Relaxed surfaces of Na2Mg3Pb2 (P42/mcm)

Miller indices refer to the conventional cell with roughly a = 7.3 Å, c = 6.7 Å. A slab's termination, or an adsorbate's site, needn't be the most stable one. Unless it was free, the lattice is the bulk crystal's, which may come from another functional.

A (100) slab (24 Mg, 16 Na and 16 Pb atoms), relaxed in r2SCAN:
56
Lattice="6.6276 0 0 0 14.7696 0 0 0 29.5896" pbc="T T F"
Mg 1.657 0 7.941
Mg 4.971 0 7.941
Na 3.314 2.973 8.034
Na 0 11.797 8.034
Na 0 5.842 8.588
Na 3.314 8.928 8.588
Pb 0 2.017 9.232
Pb 3.314 12.753 9.232
Pb 3.314 5.736 9.394
Pb 0 9.034 9.394
Mg 1.691 3.869 10.992
Mg 4.937 3.869 10.992
Mg 1.623 10.901 10.992
Mg 5.004 10.901 10.992
Mg 1.657 0 11.093
Mg 4.971 0 11.093
Mg 1.657 7.385 11.295
Mg 4.971 7.385 11.295
Pb 3.314 1.792 12.807
Pb 0 12.978 12.807
Pb 0 5.59 13.022
Pb 3.314 9.18 13.022
Na 0 2.477 13.443
Na 3.314 12.292 13.443
Na 3.314 4.918 13.593
Na 0 9.851 13.593
Mg 1.657 0 14.724
Mg 4.971 0 14.724
Mg 1.657 7.385 14.866
Mg 4.971 7.385 14.866
Na 3.314 2.466 15.997
Na 0 12.303 15.997
Na 0 4.908 16.147
Na 3.314 9.862 16.147
Pb 0 1.795 16.567
Pb 3.314 12.975 16.567
Pb 3.314 5.593 16.782
Pb 0 9.177 16.782
Mg 1.657 0 18.295
Mg 4.971 0 18.295
Mg 1.657 7.385 18.496
Mg 4.971 7.385 18.496
Mg 1.691 3.516 18.598
Mg 4.937 3.516 18.598
Mg 1.623 11.254 18.598
Mg 5.004 11.254 18.598
Pb 3.314 1.649 20.196
Pb 0 13.121 20.196
Pb 0 5.368 20.357
Pb 3.314 9.402 20.357
Na 0 1.543 21.001
Na 3.314 13.226 21.001
Na 3.314 4.412 21.555
Mg 1.657 7.385 21.648
Mg 4.971 7.385 21.648
Na 0 10.357 21.555

A (100) slab (12 Mg, 8 Na and 8 Pb atoms), relaxed in r2SCAN with the first 10 atoms held:
28
Lattice="6.6276 0 0 0 7.3848 0 0 0 28.3892" pbc="T T F"
Pb 3.314 1.764 12.867
Pb 0 5.62 12.867
Na 0 2.492 13.594
Na 3.314 4.893 13.594
Mg 1.657 0 14.795
Mg 4.971 0 14.795
Na 3.314 2.492 15.995
Na 0 4.893 15.995
Pb 0 1.764 16.723
Pb 3.314 5.62 16.723
Mg 1.657 0 7.764
Mg 4.971 0 7.764
Na 3.314 2.77 8.079
Na 0 4.615 8.079
Pb 0 1.832 9.358
Pb 3.314 5.553 9.358
Mg 1.657 3.692 11.045
Mg 4.971 3.692 11.045
Mg 1.657 0 11.139
Mg 4.971 0 11.139
Mg 1.657 0 18.472
Mg 4.971 0 18.472
Mg 1.657 3.692 18.612
Mg 4.971 3.692 18.612
Pb 3.314 1.853 20.322
Pb 0 5.531 20.322
Na 0 1.794 21.103
Na 3.314 5.591 21.103

A (111) slab (18 Mg, 12 Na and 12 Pb atoms), relaxed in r2SCAN:
42
Lattice="9.9227 0 0 4.4268 8.8806 0 0 0 27.1251" pbc="T T F"
Na 11.525 3.473 7.417
Na 14.133 8.654 8.175
Mg 6.71 1.294 8.63
Mg 4.198 5.349 8.695
Mg 8.905 5.489 8.771
Pb 11.426 6.941 8.977
Pb 4.144 2.53 9.368
Pb 9.162 2.667 9.438
Pb 6.465 6.898 9.556
Mg 8.835 8.484 10.018
Mg 6.64 4.053 10.532
Mg 11.657 4.106 10.546
Na 1.534 0.9 10.882
Na 7.255 0.341 11.564
Na 3.593 6.506 11.551
Na 9.586 5.965 12.185
Mg 4.375 2.723 12.49
Mg 9.341 2.729 12.484
Mg 6.624 7.12 12.529
Pb 6.799 4.153 13.497
Pb 9.018 8.792 13.513
Pb 11.896 4.152 13.612
Pb 14.116 8.791 13.628
Mg 2.19 1.34 14.635
Mg 7.147 1.334 14.641
Mg 4.368 5.824 14.597
Na 11.328 6.979 14.94
Na 9.233 3.722 15.561
Na 7.399 6.437 15.574
Na 5.032 3.163 16.244
Mg 9.848 0.01 16.593
Mg 9.258 8.837 16.579
Mg 12.08 4.459 17.107
Pb 4.527 6.045 17.569
Pb 7.326 1.396 17.688
Pb 2.421 1.533 17.757
Pb 9.488 6.002 18.148
Mg 12.01 7.455 18.354
Mg 6.794 7.595 18.43
Mg 9.778 2.769 18.495
Na 6.781 4.289 18.951
Na 4.963 0.59 19.708

A (110) slab (12 Mg, 8 Na and 8 Pb atoms), relaxed in r2SCAN with the first 13 atoms held:
28
Lattice="6.6276 0 0 0 10.4437 0 0 0 23.5661" pbc="T T F"
Pb 0 5.222 9.905
Mg 1.657 2.611 10.021
Mg 4.971 2.611 10.021
Mg 1.657 7.833 10.021
Mg 4.971 7.833 10.021
Pb 0 0 10.137
Na 3.314 5.222 10.934
Mg 1.657 0 12.632
Mg 4.971 0 12.632
Pb 3.314 2.495 12.632
Na 0 3.524 12.632
Na 0 6.919 12.632
Pb 3.314 7.948 12.632
Na 0 2.092 7.112
Na 0 8.352 7.112
Pb 3.314 2.732 7.454
Pb 3.314 7.711 7.454
Mg 1.834 5.222 7.732
Mg 4.794 5.222 7.732
Na 3.314 0 8.753
Na 3.314 5.222 14.457
Mg 1.601 2.585 15.184
Mg 5.027 2.585 15.184
Mg 1.601 7.859 15.184
Mg 5.027 7.859 15.184
Pb 0 0 15.357
Pb 0 5.222 15.489
Na 3.314 0 16.559

A (101) slab (18 Mg, 12 Na and 12 Pb atoms), relaxed in r2SCAN with the first 14 atoms held:
42
Lattice="7.3848 0 0 0 9.9227 0 0 0 28.0139" pbc="T T F"
Na 2.492 0.785 12.342
Pb 5.62 5.327 12.719
Pb 5.62 0.244 12.828
Mg 0 2.785 12.774
Mg 0 7.747 12.774
Mg 3.692 7.747 12.774
Na 2.492 4.785 13.205
Na 4.893 2.999 14.809
Mg 0 0.037 15.24
Mg 3.692 0.037 15.24
Mg 0 4.999 15.24
Pb 1.764 7.54 15.185
Pb 1.764 2.457 15.295
Na 4.893 6.999 15.671
Na 1.864 0.167 7.412
Pb 5.862 0.566 7.456
Na 2.03 5.774 7.489
Pb 5.45 5.331 7.723
Mg 4.012 2.823 7.985
Mg 7.173 3.008 8.154
Mg 6.616 7.852 8.318
Na 4.169 9.521 9.856
Mg 7.365 0.468 10.211
Pb 1.884 3.05 10.177
Mg 3.831 5.694 10.191
Pb 1.667 7.843 10.192
Mg 7.32 5.387 10.306
Na 4.931 2.754 10.947
Na 2.454 5.03 17.067
Mg 0.064 2.397 17.708
Mg 3.553 2.091 17.823
Pb 5.501 4.734 17.837
Mg 0.019 7.316 17.803
Pb 5.717 9.864 17.822
Na 3.216 8.186 18.158
Mg 0.769 9.855 19.696
Mg 0.212 4.776 19.86
Mg 3.373 4.962 20.028
Pb 1.935 2.454 20.291
Na 5.355 2.01 20.525
Pb 1.523 7.219 20.558
Na 5.521 7.617 20.602
